Relaxed point defects in K3TaNb2O9 (P-3)

Each is one defect in a periodic cell, named by the atoms that it adds and removes. Nearby atoms may have rearranged, and its site needn't be the most stable one. Unless it was free, the lattice is the bulk crystal's, which may come from another functional.

O in place of one Ta atom (K24Nb16O73Ta7, charge +1), loosely relaxed in r2SCAN:
120
Lattice="10.9015 0 0 5.4508 9.441 0 0 0 17.7292" pbc="T T T"
K 5.488 3.128 0.493
K 10.871 3.131 0.51
K 8.188 7.843 0.455
K 13.642 7.908 0.506
O 3.87 0.431 1.743
O 6.683 1.123 1.745
O 9.342 0.483 1.759
O 1.223 1.148 1.761
O 3.167 3.091 1.772
O 8.561 3.112 1.779
O 12.015 5.141 1.786
O 6.582 5.176 1.78
O 3.912 5.878 1.766
O 9.37 5.869 1.806
O 5.883 7.82 1.769
O 11.33 7.787 1.771
Nb 2.727 4.698 2.732
Nb 5.478 9.435 2.738
Nb 10.924 9.417 2.701
Nb 8.173 4.715 2.778
Nb 2.741 1.552 3.147
Nb 5.445 6.282 3.145
Nb 8.208 1.568 3.152
Nb 10.906 6.265 3.182
O 1.556 0.375 4.122
O 7.01 0.404 4.106
O 4.353 1.104 4.097
O 9.812 1.132 4.134
O 2.319 3.157 4.125
O 4.252 5.121 4.117
O 12.507 5.798 4.146
O 5.008 7.896 4.107
O 10.529 7.898 4.13
O 7.795 3.166 4.16
O 9.705 5.123 4.178
O 7.024 5.803 4.164
K 5.455 3.147 5.346
K 8.209 7.825 5.372
K 13.588 7.845 5.374
K 10.97 3.119 5.566
K 5.472 0.066 6.286
K 2.844 4.696 6.364
K 5.39 9.297 6.363
K 8.181 4.641 6.459
O 3.882 2.631 7.627
O 1.136 1.732 7.671
O 6.492 2.05 7.713
O 5.78 4.659 7.691
O 11.507 4.853 7.679
O 9.335 6.663 7.707
O 14.748 6.81 7.698
O 6.681 7.39 7.694
O 12.058 7.657 7.745
O 8.766 9.246 7.708
O 8.576 0.06 7.782
Ta 2.672 1.388 8.531
O 9.09 3.082 8.573
Ta 11.002 6.359 8.618
Ta 5.454 6.263 8.684
Ta 7.919 1.521 8.849
Ta 5.243 3.134 9.029
Ta 8.189 7.758 9.028
Ta 13.704 7.892 9.04
O 11.432 3.578 9.506
O 9.478 2.382 9.807
O 7.667 9.395 9.946
O 3.991 2.065 10.028
O 12.482 2.99 10.044
O 4.908 4.765 9.985
O 7.002 6.558 9.979
O 12.489 6.735 9.995
O 4.391 7.465 10.019
O 9.754 7.23 10.061
O 7.826 0.024 10.157
O 6.709 2.491 10.15
O 11.018 4.616 10.25
K 8.278 4.599 11.181
K 5.39 0.022 11.263
K 10.79 0.191 11.253
K 13.691 4.88 11.48
K 5.572 6.318 12.329
K 2.756 1.505 12.382
K 10.856 6.398 12.423
K 8.058 1.615 12.456
O 9.324 3.661 13.536
O 6.627 4.188 13.517
O 8.436 6.231 13.482
O 6.605 8.452 13.501
O 9.429 8.902 13.509
O 5.728 1.498 13.555
O 11.319 1.635 13.561
O 3.787 3.599 13.634
O 12.094 4.431 13.644
O 12.108 8.376 13.56
O 14.858 9.093 13.578
O 14.158 6.296 13.665
Nb 8.151 7.856 14.499
Nb 5.399 3.114 14.563
Nb 10.905 3.229 14.57
Nb 13.685 7.916 14.58
Nb 10.933 0.072 14.941
Nb 8.122 4.712 14.909
Nb 13.635 4.768 15.044
Nb 10.899 9.404 14.956
O 5.018 1.573 15.934
O 10.524 1.673 15.928
O 6.954 3.541 15.903
O 9.715 4.289 15.921
O 7.695 6.333 15.864
O 9.707 8.21 15.882
O 15.195 8.366 15.947
O 7.086 9.014 15.888
O 12.507 9.007 15.939
O 12.4 3.641 15.997
O 4.326 4.25 15.985
O 13.249 6.397 15.986
K 2.713 1.607 17.231
K 8.201 1.593 17.216
K 5.426 6.319 17.234
K 10.913 6.259 17.246

O in place of one Ta atom (K24Nb16O73Ta7, charge -1), loosely relaxed in r2SCAN:
120
Lattice="10.9015 0 0 5.4508 9.441 0 0 0 17.7292" pbc="T T T"
K 10.904 3.149 0.502
K 5.447 3.172 0.489
K 8.159 7.853 0.49
K 13.65 7.858 0.49
O 6.607 5.206 1.73
O 3.934 5.838 1.728
O 5.823 7.839 1.731
O 3.837 0.423 1.777
O 9.264 0.48 1.759
O 1.173 1.151 1.757
O 6.626 1.19 1.777
O 3.134 3.064 1.76
O 8.595 3.132 1.761
O 12.047 5.164 1.757
O 9.413 5.899 1.759
O 11.35 7.834 1.779
Nb 5.452 0.002 2.739
Nb 10.861 0.003 2.721
Nb 2.745 4.685 2.722
Nb 8.2 4.757 2.723
Nb 5.45 6.296 3.125
Nb 2.688 1.546 3.173
Nb 8.169 1.622 3.174
Nb 10.945 6.281 3.173
O 1.502 0.343 4.1
O 6.968 0.463 4.137
O 4.292 1.089 4.136
O 9.777 1.169 4.112
O 2.271 3.165 4.11
O 7.712 3.25 4.099
O 4.338 5.035 4.064
O 9.746 5.117 4.114
O 12.578 5.854 4.101
O 7.098 5.967 4.063
O 4.904 7.888 4.06
O 10.536 7.898 4.135
K 5.485 3.047 5.482
K 13.52 7.889 5.481
K 8.246 7.953 5.481
K 10.902 3.149 5.731
K 5.451 0.003 6.385
K 2.935 4.717 6.378
K 8.073 4.902 6.378
K 16.247 9.26 6.378
O 1.2 1.645 7.544
O 9.007 2.866 7.554
O 11.607 4.931 7.552
O 8.586 0.064 7.737
O 3.834 2.676 7.733
O 5.744 4.652 7.704
O 9.394 6.704 7.727
O 14.785 6.863 7.705
O 6.729 7.365 7.704
O 6.381 1.898 7.825
O 12.082 7.688 7.82
O 8.797 9.295 7.822
Ta 2.613 1.449 8.622
Ta 8.131 1.735 8.625
Ta 11.066 6.259 8.619
Ta 5.45 6.293 8.71
Ta 5.32 3.138 9.078
Ta 8.252 7.757 9.075
Ta 13.686 7.989 9.079
O 10.9 3.141 9.535
O 6.988 2.772 10.031
O 4.944 4.801 10.022
O 6.995 6.607 10.022
O 12.528 6.726 10.027
O 4.407 7.479 10.023
O 7.748 9.384 10.035
O 7.974 0.128 10.139
O 4.074 2.129 10.136
O 9.796 2.295 10.087
O 12.179 2.596 10.087
O 10.73 4.497 10.092
O 9.747 7.172 10.135
K 13.553 4.62 11.248
K 10.896 9.437 11.165
K 10.866 0.104 11.254
K 8.295 4.71 11.254
K 2.719 1.509 12.327
K 8.129 1.614 12.325
K 5.449 6.291 12.257
K 10.966 6.314 12.325
O 5.826 1.532 13.566
O 11.334 1.538 13.614
O 3.825 3.598 13.587
O 9.3 3.582 13.611
O 6.649 4.297 13.578
O 12.085 4.316 13.609
O 8.611 6.232 13.591
O 14.033 6.259 13.58
O 6.583 8.322 13.58
O 12.044 8.354 13.565
O 9.393 8.993 13.565
O 14.834 9.052 13.588
Nb 5.436 3.15 14.536
Nb 8.184 7.851 14.538
Nb 13.638 7.881 14.537
Nb 10.904 3.146 14.58
Nb 0.012 0.001 14.979
Nb 5.45 0.001 14.961
Nb 8.172 4.71 14.979
Nb 13.621 4.732 14.977
O 5.026 1.615 15.929
O 6.968 3.552 15.94
O 4.328 4.277 15.937
O 7.756 6.33 15.937
O 13.212 6.351 15.938
O 9.711 8.274 15.934
O 15.163 8.278 15.94
O 7.066 8.98 15.941
O 12.508 8.998 15.932
O 10.497 1.608 15.965
O 12.434 3.572 15.967
O 9.769 4.263 15.967
K 2.725 1.563 17.24
K 8.167 1.582 17.242
K 5.451 6.296 17.213
K 10.912 6.303 17.24

O in place of one Ta atom (K24Nb16O73Ta7, charge -3), loosely relaxed in r2SCAN:
120
Lattice="10.9015 0 0 5.4508 9.441 0 0 0 17.7292" pbc="T T T"
K 5.44 3.17 0.507
K 10.899 3.152 0.515
K 8.166 7.855 0.505
K 13.625 7.861 0.5
O 6.605 5.199 1.731
O 12.041 5.17 1.745
O 3.936 5.852 1.725
O 9.407 5.894 1.748
O 5.837 7.839 1.739
O 3.826 0.438 1.777
O 9.267 0.471 1.754
O 1.164 1.161 1.76
O 6.622 1.181 1.77
O 3.126 3.076 1.752
O 8.594 3.124 1.753
O 11.323 7.84 1.769
Nb 5.436 0.007 2.741
Nb 10.864 0.001 2.728
Nb 2.74 4.701 2.713
Nb 8.202 4.748 2.72
Nb 5.456 6.292 3.139
Nb 2.681 1.568 3.185
Nb 8.163 1.61 3.173
Nb 10.938 6.288 3.179
O 4.354 5.008 4.047
O 1.514 0.335 4.09
O 6.975 0.429 4.119
O 4.305 1.143 4.122
O 9.777 1.168 4.102
O 2.223 3.19 4.087
O 7.692 3.238 4.077
O 9.766 5.082 4.086
O 12.604 5.923 4.058
O 7.118 5.985 4.051
O 4.89 7.883 4.055
O 10.476 7.905 4.116
K 5.542 3.051 5.591
K 13.508 7.896 5.579
K 8.243 8.005 5.59
K 10.84 3.076 5.872
K 2.957 4.721 6.401
K 8.087 4.944 6.408
K 16.205 9.218 6.438
K 5.479 0.062 6.452
O 11.539 5.133 7.228
O 1.273 1.539 7.48
O 8.913 2.937 7.584
O 3.798 2.697 7.71
O 5.76 4.688 7.677
O 9.375 6.712 7.734
O 14.807 6.864 7.667
O 6.737 7.405 7.723
O 12.102 7.744 7.817
O 8.679 0.113 7.871
O 6.338 1.913 7.92
O 8.869 9.271 7.885
Ta 2.647 1.456 8.638
Ta 11.098 6.252 8.559
Ta 5.429 6.311 8.703
Ta 8.226 1.806 8.823
Ta 5.334 3.144 9.064
Ta 8.267 7.733 9.102
Ta 13.66 8.04 9.113
O 11.468 3.369 9.157
O 11.042 4.593 9.869
O 12.381 2.576 10.017
O 4.851 4.862 9.97
O 7.031 6.536 10.015
O 12.586 6.662 9.968
O 4.44 7.573 10.006
O 4.137 2.095 10.129
O 6.899 2.888 10.117
O 9.778 7.139 10.133
O 7.8 9.354 10.086
O 9.382 2.07 10.222
O 13.063 9.434 10.187
K 8.627 4.569 11.017
K 10.873 0.292 11.132
K 10.719 9.42 11.142
K 13.543 4.599 11.204
K 5.488 6.283 12.158
K 11.057 6.321 12.22
K 2.71 1.546 12.259
K 8 1.559 12.281
O 5.78 1.543 13.627
O 3.789 3.594 13.636
O 6.61 4.33 13.632
O 12.048 4.342 13.648
O 8.676 6.222 13.633
O 14.042 6.273 13.615
O 6.553 8.26 13.636
O 12.005 8.343 13.62
O 9.344 9.037 13.627
O 14.813 9.084 13.634
O 11.396 1.526 13.671
O 9.268 3.519 13.651
Nb 10.891 3.131 14.595
Nb 5.413 3.166 14.577
Nb 8.177 7.832 14.558
Nb 13.624 7.896 14.556
Nb 5.427 0.013 15.005
Nb 8.165 4.697 14.983
Nb 13.599 4.745 14.997
Nb 5.46 9.428 15.003
O 5.014 1.623 15.992
O 10.501 1.597 15.998
O 6.956 3.557 15.977
O 12.415 3.587 15.996
O 9.75 4.238 15.995
O 4.3 4.288 15.979
O 7.762 6.313 15.965
O 13.193 6.363 15.964
O 9.699 8.275 15.976
O 15.148 8.281 15.976
O 7.053 8.959 15.981
O 12.496 9.016 15.968
K 2.695 1.567 17.241
K 8.17 1.591 17.24
K 5.456 6.304 17.218
K 10.889 6.284 17.232

O in place of one Ta atom (K24Nb16O73Ta7, charge -2, atomic moments summing to 0.9 μB), loosely relaxed in r2SCAN:
120
Lattice="10.9015 0 0 5.4508 9.441 0 0 0 17.7292" pbc="T T T"
K 5.449 3.174 0.501
K 10.905 3.157 0.512
K 8.17 7.857 0.495
K 13.638 7.867 0.497
O 6.612 5.204 1.734
O 3.941 5.852 1.73
O 5.84 7.842 1.742
O 3.83 0.437 1.778
O 9.271 0.475 1.762
O 1.171 1.161 1.764
O 6.627 1.186 1.774
O 3.134 3.079 1.76
O 8.599 3.127 1.761
O 12.049 5.175 1.753
O 9.413 5.896 1.756
O 11.335 7.841 1.774
Nb 5.442 0.008 2.74
Nb 10.868 0.004 2.732
Nb 2.746 4.702 2.721
Nb 8.206 4.751 2.725
Nb 5.461 6.295 3.136
Nb 2.686 1.566 3.182
Nb 8.167 1.613 3.175
Nb 10.944 6.29 3.178
O 1.509 0.354 4.105
O 6.97 0.445 4.129
O 4.3 1.124 4.129
O 9.772 1.159 4.115
O 2.243 3.188 4.1
O 7.708 3.24 4.093
O 4.348 5.027 4.059
O 9.764 5.098 4.102
O 12.595 5.903 4.082
O 7.114 5.968 4.062
O 4.918 7.887 4.068
O 10.498 7.906 4.123
K 5.512 3.049 5.537
K 13.545 7.91 5.524
K 8.237 7.968 5.521
K 10.858 3.097 5.787
K 5.466 0.026 6.421
K 2.928 4.729 6.383
K 8.086 4.912 6.396
K 16.239 9.25 6.426
O 11.55 4.973 7.42
O 1.188 1.624 7.569
O 8.956 2.894 7.6
O 3.806 2.679 7.69
O 5.756 4.668 7.68
O 9.39 6.712 7.715
O 14.801 6.851 7.674
O 6.735 7.38 7.702
O 8.632 0.079 7.816
O 12.106 7.675 7.779
O 8.801 9.287 7.818
O 6.34 1.904 7.884
Ta 2.631 1.459 8.62
Ta 11.084 6.252 8.581
Ta 8.167 1.755 8.749
Ta 5.438 6.299 8.696
Ta 5.313 3.144 9.053
Ta 8.258 7.746 9.071
Ta 13.664 8 9.089
O 11.18 3.281 9.489
O 12.382 2.697 10.047
O 10.997 4.576 10.045
O 4.895 4.844 9.983
O 7.025 6.567 10.007
O 12.551 6.676 9.983
O 4.425 7.545 10.002
O 7.783 9.372 10.049
O 4.073 2.127 10.114
O 6.894 2.819 10.089
O 9.766 7.16 10.113
O 7.687 0.014 10.154
O 9.423 2.059 10.184
K 5.309 0.009 11.144
K 8.488 4.606 11.107
K 10.879 0.208 11.197
K 2.7 4.676 11.287
K 5.505 6.298 12.195
K 2.727 1.538 12.295
K 8.03 1.559 12.306
K 11.004 6.348 12.273
O 5.781 1.541 13.597
O 11.386 1.545 13.646
O 9.281 3.539 13.627
O 3.797 3.598 13.626
O 6.624 4.31 13.601
O 12.061 4.36 13.641
O 8.638 6.223 13.6
O 14.065 6.277 13.611
O 6.574 8.299 13.606
O 12.04 8.362 13.593
O 9.377 9.007 13.591
O 14.835 9.081 13.613
Nb 8.184 7.84 14.544
Nb 10.9 3.15 14.586
Nb 5.42 3.161 14.563
Nb 13.644 7.901 14.55
Nb 0.021 0.005 14.991
Nb 5.443 0.01 14.984
Nb 8.167 4.701 14.971
Nb 13.611 4.75 15.001
O 7.763 6.321 15.944
O 5.024 1.62 15.967
O 10.508 1.612 15.981
O 6.962 3.558 15.957
O 12.424 3.591 15.988
O 4.315 4.287 15.969
O 9.757 4.254 15.975
O 13.207 6.371 15.958
O 9.71 8.273 15.951
O 15.164 8.295 15.962
O 7.069 8.973 15.959
O 12.507 9.017 15.951
K 2.711 1.574 17.244
K 8.178 1.593 17.242
K 5.46 6.309 17.219
K 10.901 6.292 17.237

O in place of one Nb atom (K24Nb15O73Ta8, charge +1, atomic moments summing to 1.6 μB), loosely relaxed in r2SCAN:
120
Lattice="10.9015 0 0 5.4508 9.441 0 0 0 17.7292" pbc="T T T"
K 10.908 3.076 0.489
K 5.448 3.157 0.529
K 8.1 7.885 0.491
K 13.684 7.912 0.491
O 9.629 0.511 1.734
O 1.065 0.842 1.726
O 6.836 1.016 1.692
O 2.913 3.003 1.707
O 6.607 5.428 1.706
O 5.644 8.098 1.735
O 3.885 0.459 1.766
O 8.516 3.142 1.754
O 11.979 5.151 1.771
O 3.916 5.822 1.763
O 9.373 5.925 1.773
O 11.351 7.8 1.769
O 0.004 0.001 2.271
Nb 13.574 4.659 2.701
Nb 8.158 4.794 2.713
Nb 10.962 9.426 2.697
Nb 2.738 1.493 3.197
Nb 8.216 1.619 3.151
Nb 5.376 6.302 3.18
Nb 10.905 6.299 3.165
O 6.998 0.478 4.099
O 4.384 1.176 4.092
O 2.345 3.149 4.108
O 7.775 3.185 4.125
O 4.257 5.082 4.108
O 9.648 5.185 4.125
O 6.98 5.78 4.123
O 12.5 5.781 4.118
O 10.549 7.947 4.114
O 1.668 0.371 4.269
O 9.754 1.238 4.259
O 4.951 7.809 4.267
K 5.477 3.158 5.471
K 10.975 3.243 5.472
K 8.21 7.738 5.466
K 13.511 7.894 5.475
K 5.472 9.437 6.435
K 5.424 0.041 6.452
K 2.769 4.707 6.458
K 8.16 4.686 6.476
O 6.608 2.04 7.698
O 12.05 2.03 7.702
O 3.934 2.692 7.694
O 9.391 2.73 7.701
O 5.835 4.687 7.702
O 11.348 4.701 7.725
O 9.3 6.712 7.724
O 14.743 6.751 7.705
O 6.635 7.429 7.704
O 12.065 7.48 7.725
O 8.577 9.385 7.702
O 14.045 9.415 7.708
Ta 2.732 1.557 8.711
Ta 8.195 1.581 8.715
Ta 5.436 6.294 8.716
Ta 10.903 6.298 8.736
Ta 5.455 3.14 9.026
Ta 10.92 3.149 9.028
Ta 8.166 7.854 9.029
Ta 13.622 7.879 9.028
O 2.303 0.025 10.019
O 7.767 0.046 10.024
O 4.273 1.974 10.019
O 9.727 1.994 10.025
O 1.614 2.697 10.022
O 7.057 2.709 10.02
O 5.025 4.746 10.019
O 10.492 4.751 10.031
O 6.975 6.701 10.028
O 12.44 6.719 10.036
O 4.315 7.421 10.025
O 9.763 7.42 10.036
K 8.176 4.726 11.334
K 13.625 4.721 11.335
K 10.91 9.437 11.335
K 16.348 9.439 11.316
K 2.723 1.567 12.307
K 8.184 1.577 12.309
K 5.447 6.295 12.31
K 10.899 6.29 12.315
O 5.88 1.534 13.629
O 11.299 1.539 13.589
O 3.844 3.586 13.626
O 9.285 3.609 13.613
O 6.638 4.316 13.624
O 12.092 4.31 13.614
O 14.043 6.236 13.618
O 8.594 6.258 13.617
O 6.584 8.33 13.587
O 12.022 8.311 13.616
O 9.382 9.04 13.615
O 14.821 9.012 13.587
Nb 5.451 3.147 14.592
Nb 10.889 3.148 14.57
Nb 8.179 7.879 14.57
Nb 13.63 7.856 14.571
Nb 10.898 0 14.961
Nb 8.169 4.735 15.002
Nb 13.617 4.708 15.004
Nb 10.913 9.439 15.003
O 5.099 1.613 15.999
O 10.507 1.609 15.953
O 6.948 3.618 16
O 12.403 3.57 15.978
O 4.293 4.214 16
O 9.753 4.239 15.985
O 13.25 6.329 15.984
O 7.781 6.353 15.974
O 9.686 8.318 15.986
O 15.146 8.305 15.957
O 7.031 8.971 15.956
O 12.502 8.956 15.979
K 2.746 1.545 17.127
K 8.18 1.606 17.115
K 5.414 6.29 17.122
K 10.899 6.297 17.185

O in place of one Nb atom (K24Nb15O73Ta8, charge -1), loosely relaxed in r2SCAN:
120
Lattice="10.9015 0 0 5.4508 9.441 0 0 0 17.7292" pbc="T T T"
K 10.898 3.141 0.215
K 5.43 3.254 0.438
K 8.091 7.788 0.433
K 13.741 7.837 0.438
O 9.225 0.45 1.806
O 1.159 1.172 1.794
O 3.19 3.037 1.812
O 8.628 3.135 1.8
O 12.028 5.12 1.802
O 6.616 5.217 1.77
O 3.936 5.82 1.77
O 9.405 5.956 1.812
O 5.803 7.838 1.769
O 3.807 0.319 1.854
O 6.562 1.261 1.853
O 11.46 7.847 1.861
Nb 10.855 0.014 2.737
Nb 2.736 4.665 2.739
Nb 8.215 4.756 2.739
Nb 10.906 9.438 2.793
Nb 2.704 1.531 3.191
Nb 8.156 1.614 3.191
Nb 5.449 6.292 3.168
Nb 10.948 6.291 3.195
O 1.488 0.387 4.149
O 7.766 3.236 4.15
O 4.28 5.099 4.131
O 7.066 5.877 4.131
O 4.996 7.9 4.127
O 6.969 0.462 4.189
O 4.294 1.084 4.187
O 9.758 1.135 4.153
O 2.306 3.156 4.151
O 9.731 5.145 4.156
O 12.546 5.812 4.153
O 10.538 7.895 4.188
K 5.454 3.117 5.422
K 10.9 3.146 5.416
K 8.2 7.881 5.422
K 13.601 7.881 5.423
K 5.451 0 6.438
K 2.743 4.714 6.402
K 8.17 4.734 6.403
K 5.442 9.426 6.401
O 6.579 2.013 7.717
O 12.035 2.014 7.692
O 3.917 2.732 7.712
O 9.357 2.73 7.693
O 5.869 4.686 7.719
O 11.321 4.695 7.694
O 9.3 6.74 7.714
O 14.755 6.736 7.718
O 6.636 7.451 7.716
O 12.085 7.457 7.716
O 8.597 9.408 7.716
O 14.047 9.403 7.716
Ta 2.726 1.576 8.713
Ta 8.179 1.569 8.715
Ta 5.451 6.292 8.724
Ta 10.898 6.294 8.714
Ta 5.458 3.144 9.035
Ta 10.902 3.149 8.997
Ta 8.173 7.875 9.034
Ta 13.622 7.862 9.035
O 2.286 0.041 10.018
O 7.764 0.032 10.028
O 4.263 1.989 10.028
O 9.723 1.99 10.004
O 1.595 2.711 10.001
O 7.064 2.712 10.022
O 10.479 4.749 10.001
O 5.052 4.752 10.035
O 6.98 6.723 10.035
O 12.441 6.69 10.023
O 4.314 7.405 10.036
O 9.771 7.423 10.027
K 2.758 4.674 11.297
K 8.2 4.774 11.297
K 16.29 9.438 11.295
K 5.455 0.002 11.375
K 2.611 1.587 12.383
K 8.252 1.669 12.389
K 10.938 6.19 12.385
K 5.456 6.296 12.446
O 11.06 1.789 13.499
O 9.638 3.704 13.506
O 12.011 3.978 13.503
O 6.842 4.171 13.482
O 13.825 6.149 13.481
O 6.593 8.566 13.479
O 5.95 1.49 13.6
O 3.918 3.543 13.576
O 8.586 6.342 13.575
O 11.949 8.266 13.599
O 14.743 8.992 13.576
O 9.365 9.122 13.598
O 10.902 3.151 14.051
Nb 5.588 3.162 14.519
Nb 13.575 7.737 14.519
Nb 8.091 7.982 14.519
Nb 10.725 0.071 15.041
Nb 2.751 4.533 15.041
Nb 8.318 4.841 15.044
Nb 10.903 9.439 14.979
O 4.506 4.354 15.849
O 7.585 6.45 15.845
O 15.152 8.076 15.847
O 7.087 3.619 15.919
O 13.214 6.211 15.918
O 6.95 9.059 15.916
O 5.187 1.646 15.966
O 9.606 8.384 15.964
O 12.464 8.843 15.966
O 10.167 1.426 16.063
O 12.752 3.378 16.068
O 9.764 4.646 16.079
K 5.444 6.288 17.233
K 2.859 1.388 17.27
K 7.946 1.556 17.267
K 11.004 6.502 17.273

O in place of one Nb atom (K24Nb15O73Ta8, charge -3), loosely relaxed in r2SCAN:
120
Lattice="10.9015 0 0 5.4508 9.441 0 0 0 17.7292" pbc="T T T"
K 10.926 3.04 0.059
K 5.417 3.289 0.354
K 8.077 7.793 0.356
K 13.788 7.88 0.36
O 9.233 0.445 1.826
O 1.17 1.167 1.805
O 3.217 3.036 1.828
O 8.67 3.144 1.827
O 11.997 5.088 1.828
O 6.599 5.193 1.789
O 3.911 5.846 1.787
O 5.825 7.832 1.788
O 3.814 0.298 1.87
O 6.562 1.288 1.874
O 9.378 6.015 1.855
O 11.512 7.85 1.894
Nb 10.865 0.009 2.741
Nb 2.726 4.663 2.73
Nb 8.218 4.764 2.736
Nb 5.471 -0.001 2.793
Nb 2.713 1.529 3.188
Nb 8.167 1.621 3.196
Nb 5.445 6.283 3.17
Nb 10.947 6.293 3.208
O 4.276 5.092 4.134
O 7.058 5.868 4.143
O 5.003 7.896 4.135
O 1.495 0.389 4.159
O 6.978 0.47 4.199
O 4.301 1.087 4.191
O 9.763 1.131 4.165
O 2.301 3.151 4.151
O 7.772 3.238 4.16
O 9.733 5.145 4.173
O 12.546 5.807 4.164
O 10.542 7.9 4.201
K 5.459 3.115 5.412
K 10.9 3.138 5.406
K 8.195 7.87 5.409
K 13.601 7.878 5.398
K 5.448 0 6.44
K 2.73 4.688 6.402
K 8.176 4.707 6.409
K 16.338 9.425 6.402
O 14.751 6.729 7.645
O 6.593 1.998 7.697
O 12.039 2.002 7.668
O 3.926 2.705 7.68
O 9.362 2.697 7.672
O 5.864 4.667 7.68
O 11.299 4.676 7.662
O 9.281 6.73 7.68
O 6.618 7.443 7.677
O 12.068 7.425 7.661
O 8.585 9.396 7.681
O 14.041 9.389 7.681
Ta 8.183 1.548 8.722
Ta 2.731 1.564 8.702
Ta 5.431 6.271 8.68
Ta 10.877 6.274 8.688
Ta 5.466 3.122 9.017
Ta 10.901 3.125 8.982
Ta 13.598 7.839 8.981
Ta 8.156 7.869 9.007
O 2.255 0.034 9.975
O 4.292 1.937 9.985
O 9.756 1.926 9.972
O 7.094 2.743 9.99
O 1.63 2.755 9.951
O 4.998 4.727 9.976
O 10.429 4.729 9.955
O 12.425 6.65 9.962
O 6.968 6.689 9.979
O 4.271 7.347 9.972
O 9.767 7.438 9.982
O 13.166 9.44 9.971
K 5.375 9.244 11.322
K 13.611 4.7 11.385
K 8.233 4.855 11.401
K 5.495 0.046 11.491
K 10.927 6.259 12.381
K 2.521 1.712 12.481
K 5.369 6.082 12.469
K 8.537 1.897 12.634
O 11.135 1.232 13.339
O 6.503 8.115 13.446
O 6.901 4.18 13.501
O 13.897 6.192 13.523
O 14.577 8.99 13.495
O 6.036 1.492 13.625
O 3.994 3.586 13.557
O 12.092 4.339 13.644
O 8.682 6.368 13.641
O 9.283 9.207 13.631
O 9.733 4.053 13.666
O 11.855 8.226 13.677
O 10.975 3.573 14.241
Nb 5.643 3.166 14.533
Nb 8.019 7.986 14.503
Nb 13.589 7.764 14.575
Nb 10.721 0.215 14.813
Nb 10.878 9.425 14.996
Nb 2.782 4.578 15.051
Nb 8.375 4.877 15.1
O 4.587 4.396 15.826
O 15.124 8.092 15.769
O 6.942 9.166 15.793
O 10.019 1.46 15.934
O 7.117 3.613 15.933
O 7.576 6.492 15.869
O 5.201 1.67 15.979
O 13.252 6.195 16.007
O 9.615 8.419 16.025
O 12.431 8.847 16.028
O 1.971 3.368 16.107
O 9.667 4.712 16.332
K 2.902 1.33 17.209
K 7.913 1.556 17.233
K 5.415 6.364 17.153
K 11.043 6.563 17.259

O in place of one Nb atom (K24Nb15O73Ta8, charge -5), loosely relaxed in r2SCAN:
120
Lattice="10.9015 0 0 5.4508 9.441 0 0 0 17.7292" pbc="T T T"
K 5.278 3.506 0.116
K 8.062 7.798 0.327
K 13.759 7.867 0.261
O 8.661 3.142 1.826
O 6.585 5.2 1.792
O 3.901 5.903 1.816
O 5.857 7.864 1.822
O 3.756 0.25 1.923
O 9.178 0.409 1.854
O 1.132 1.232 1.853
O 6.501 1.303 1.894
O 11.987 5.048 1.857
O 9.37 6.027 1.865
O 11.511 7.852 1.92
O 3.366 3.007 1.966
Nb 10.837 0.033 2.748
Nb 2.749 4.654 2.706
Nb 8.206 4.767 2.721
Nb 10.885 9.434 2.808
Nb 2.686 1.532 3.234
Nb 8.127 1.629 3.181
Nb 5.436 6.299 3.18
Nb 10.961 6.276 3.214
O 4.288 5.081 4.137
O 7.064 5.89 4.139
O 4.966 7.9 4.144
O 1.44 0.396 4.198
O 6.935 0.5 4.218
O 4.252 1.038 4.248
O 9.714 1.137 4.175
O 2.253 3.158 4.176
O 7.75 3.253 4.153
O 9.737 5.133 4.169
O 12.57 5.817 4.159
O 10.561 7.881 4.226
K 5.438 3.089 5.38
K 10.868 3.123 5.398
K 8.202 7.889 5.381
K 13.566 7.899 5.38
K 2.717 4.695 6.389
K 8.154 4.718 6.388
K 16.307 9.418 6.404
K 10.89 9.419 6.454
O 6.565 2.005 7.645
O 12.029 1.991 7.649
O 9.338 2.7 7.635
O 5.843 4.675 7.635
O 11.284 4.662 7.64
O 14.727 6.741 7.618
O 6.614 7.427 7.616
O 14 9.386 7.647
O 3.901 2.704 7.654
O 9.281 6.715 7.651
O 12.048 7.408 7.655
O 8.574 9.396 7.655
Ta 5.409 6.281 8.649
Ta 8.152 1.55 8.679
Ta 2.721 1.558 8.701
Ta 10.868 6.252 8.696
Ta 5.447 3.136 8.981
Ta 10.887 3.106 8.957
Ta 13.571 7.838 8.978
Ta 8.142 7.859 8.964
O 2.232 0.021 9.94
O 7.635 0.005 9.923
O 4.296 1.926 9.95
O 9.749 1.876 9.907
O 1.614 2.741 9.936
O 7.093 2.779 9.916
O 4.938 4.742 9.912
O 10.42 4.7 9.935
O 12.44 6.602 9.946
O 6.935 6.707 9.927
O 4.28 7.412 9.926
O 9.745 7.419 9.947
K 8.234 4.969 11.374
K 16.253 9.296 11.372
K 2.83 4.508 11.53
K 10.828 9.363 11.548
K 8.421 1.818 12.515
K 2.275 1.647 12.72
K 11.069 5.808 12.703
K 5.279 6.292 12.712
O 6.626 4.198 13.119
O 10.823 1.322 13.432
O 6.555 8.307 13.444
O 14.535 8.865 13.436
O 9.361 3.948 13.465
O 13.785 6.11 13.508
O 6.076 1.428 13.583
O 3.9 3.372 13.647
O 8.717 6.467 13.559
O 11.731 8.134 13.687
O 9.264 9.274 13.686
O 12.265 3.964 13.954
Nb 5.67 3.208 14.348
Nb 13.463 7.681 14.518
Nb 8.027 7.988 14.571
Nb 10.608 0.173 14.855
Nb 8.551 4.792 14.879
Nb 5.397 0.065 14.996
O 12.477 2.954 15.02
Nb 2.858 4.508 15.275
O 4.817 4.74 15.463
O 7.218 3.573 15.671
O 15.031 8.015 15.716
O 7.64 6.48 15.811
O 5.16 1.739 15.947
O 13.04 6.218 15.94
O 6.834 9.12 15.856
O 12.391 8.9 16.006
O 9.979 1.305 16.142
O 9.85 4.779 16.146
O 9.549 8.526 16.072
K 2.842 1.358 17.108
O 2.834 3.906 17.06
K 5.501 6.49 17.099
K 7.798 1.651 17.22
K 10.948 6.671 17.26
K 11.161 3.137 17.501
